Relaxed structures: Fm-3m Pb(111) on I4/m Hf5Te4(110)

11 cells of Pb(111) on 4 of Hf5Te4(110), with [2-31] along [1-13]; the film is strained by +1.8% and −4.7% in the plane and +1.9% along its normal. The learned potential PET-MAD placed the film on the substrate, for up to three pairs of terminations. DFT then relaxed up to 6 Å on each side of the interface, with the rest of the substrate held and the rest of the film rigid, and the same atoms of each slab alone.

The interface (Hf40Pb55Te32), relaxed in r2SCAN+rVV10:
127
Lattice="5.6602 7.5406 0 -9.4336 7.5406 0 0 0 40.32" pbc="T T F"
Te -5.662 5.839 6.632
Te -1.888 5.839 6.632
Te 1.885 5.839 6.632
Te -3.775 13.38 6.632
Hf -7.551 7.97 7.05
Hf -3.777 7.97 7.05
Hf -0.004 7.97 7.05
Hf 3.77 7.97 7.05
Te 0 2.562 7.351
Te -5.661 10.103 7.351
Te -1.887 10.103 7.351
Te 1.886 10.103 7.351
Hf -3.773 5.094 8.734
Hf 0 5.094 8.734
Hf 3.773 5.094 8.734
Hf -1.887 12.634 8.734
Hf -5.664 7.534 9.243
Hf -1.891 7.534 9.243
Hf 1.883 7.534 9.243
Hf 5.656 7.534 9.243
Hf -1.887 2.426 9.602
Hf -7.547 9.966 9.602
Hf -3.773 9.966 9.602
Hf 0 9.966 9.602
Te -5.66 5.004 10.954
Te -1.887 5.004 10.954
Te 1.887 5.004 10.954
Te -3.773 12.544 10.954
Hf -7.547 7.104 11.621
Hf -3.773 7.104 11.621
Hf 0 7.104 11.621
Hf 3.774 7.104 11.621
Te 0 1.761 11.73
Te -5.66 9.302 11.73
Te -1.887 9.302 11.73
Te 1.887 9.302 11.73
Te -3.773 5.779 14.197
Te 0 5.779 14.197
Te 3.774 5.779 14.197
Te -1.887 13.32 14.197
Hf 0 0.436 14.306
Hf -5.66 7.977 14.306
Hf -1.887 7.977 14.306
Hf 1.887 7.977 14.306
Te -1.891 2.535 14.937
Te 1.885 2.542 14.946
Te -3.764 10.087 14.935
Te 0.011 10.076 14.947
Hf -5.633 5.106 16.296
Hf -1.901 5.099 16.285
Hf 1.899 5.11 16.31
Hf -3.777 12.665 16.287
Hf -7.503 7.55 16.721
Hf -0.014 7.534 16.735
Hf 3.751 7.54 16.728
Hf -3.765 7.553 16.735
Hf -0.021 2.467 17.124
Hf -1.88 10.018 17.126
Hf 1.894 10.005 17.142
Hf -5.649 10.053 17.118
Te -3.762 5.013 18.52
Te -0.024 5.005 18.483
Te 3.788 5.053 18.526
Te -1.857 12.558 18.474
Hf -3.687 14.661 19.086
Te -1.893 1.709 19.239
Hf -5.607 7.124 19.183
Hf -1.928 7.118 19.177
Hf 1.821 7.065 19.235
Te -7.524 9.348 19.194
Te 0.003 9.31 19.219
Te -3.769 9.387 19.21
Pb -6.631 5.596 21.756
Pb -0.497 6.27 21.838
Pb 2.401 4.856 21.858
Pb -3.683 7.333 21.955
Pb -4.025 14.421 22.115
Pb 2.245 8.168 22.206
Pb -0.358 2.884 22.34
Pb -3.564 4.02 22.29
Pb -6.576 8.931 22.341
Pb -3.877 11.062 22.292
Pb -0.886 9.624 22.439
Pb -4.672 5.862 24.902
Pb 1.32 6.508 24.904
Pb -7.74 7.132 24.899
Pb -1.598 4.455 25.039
Pb -1.8 7.748 25.041
Pb 4.286 8.521 24.979
Pb -5.039 12.698 24.97
Pb 1.543 3.146 25.06
Pb -4.815 9.247 25.124
Pb 1.191 9.992 25.104
Pb -1.902 11.33 25.094
Pb 0.63 1.264 27.898
Pb -2.457 2.635 27.898
Pb 0.459 4.692 27.898
Pb -2.629 6.063 27.898
Pb 3.375 6.748 27.898
Pb -5.716 7.434 27.898
Pb 0.287 8.119 27.898
Pb -2.8 9.491 27.898
Pb -5.887 10.861 27.898
Pb 0.116 11.547 27.898
Pb -2.972 12.918 27.898
Pb -0.472 2.941 30.869
Pb -3.559 4.312 30.869
Pb 2.444 4.997 30.869
Pb -6.646 5.683 30.869
Pb -0.643 6.368 30.869
Pb -3.73 7.739 30.869
Pb 2.273 8.425 30.869
Pb -6.818 9.11 30.869
Pb -0.815 9.796 30.869
Pb -3.902 11.167 30.869
Pb -4.074 14.594 30.869
Pb -1.415 1.171 33.681
Pb 1.501 3.227 33.681
Pb -1.586 4.598 33.681
Pb -4.673 5.969 33.681
Pb 1.33 6.655 33.681
Pb -7.761 7.34 33.681
Pb -1.757 8.026 33.681
Pb -4.845 9.397 33.681
Pb 1.158 10.082 33.681
Pb -1.929 11.454 33.681
Pb -5.016 12.824 33.681

The strained slab of Fm-3m Pb(111) alone (Pb55), relaxed in r2SCAN+rVV10:
55
Lattice="5.6602 7.5406 0 -9.4336 7.5406 0 0 0 25.6" pbc="T T F"
Pb -0.476 2.786 7.065
Pb -3.564 4.158 7.066
Pb 2.439 4.844 7.066
Pb -6.651 5.53 7.066
Pb -0.648 6.215 7.067
Pb -3.735 7.586 7.064
Pb 2.267 8.272 7.066
Pb -6.822 8.956 7.066
Pb -0.82 9.642 7.066
Pb -3.907 11.012 7.066
Pb -4.079 14.441 7.065
Pb 1.469 3.107 9.816
Pb -1.619 4.478 9.817
Pb -4.705 5.851 9.817
Pb 1.297 6.536 9.817
Pb -7.793 7.22 9.817
Pb -1.791 7.905 9.816
Pb 4.213 8.592 9.817
Pb -4.878 9.278 9.817
Pb 1.125 9.963 9.816
Pb -1.962 11.333 9.817
Pb -5.049 12.706 9.816
Pb 0.557 1.412 12.789
Pb -2.53 2.783 12.789
Pb 0.386 4.839 12.789
Pb -2.701 6.21 12.789
Pb 3.302 6.896 12.789
Pb -5.789 7.581 12.789
Pb 0.214 8.267 12.789
Pb -2.873 9.638 12.789
Pb -5.96 11.009 12.789
Pb 0.043 11.694 12.789
Pb -3.045 13.065 12.789
Pb -0.545 3.088 15.761
Pb -3.632 4.459 15.761
Pb 2.371 5.145 15.761
Pb -6.719 5.83 15.761
Pb -0.716 6.516 15.761
Pb 5.287 7.201 15.761
Pb -3.803 7.887 15.761
Pb 2.2 8.572 15.761
Pb -6.891 9.258 15.761
Pb -0.888 9.943 15.761
Pb -3.975 11.314 15.761
Pb -1.487 1.318 18.572
Pb 1.429 3.375 18.572
Pb -1.659 4.746 18.572
Pb -4.746 6.117 18.572
Pb 1.257 6.802 18.572
Pb -7.834 7.488 18.572
Pb -1.83 8.173 18.572
Pb -4.918 9.544 18.572
Pb 1.086 10.23 18.572
Pb -2.002 11.601 18.572
Pb -5.089 12.972 18.572
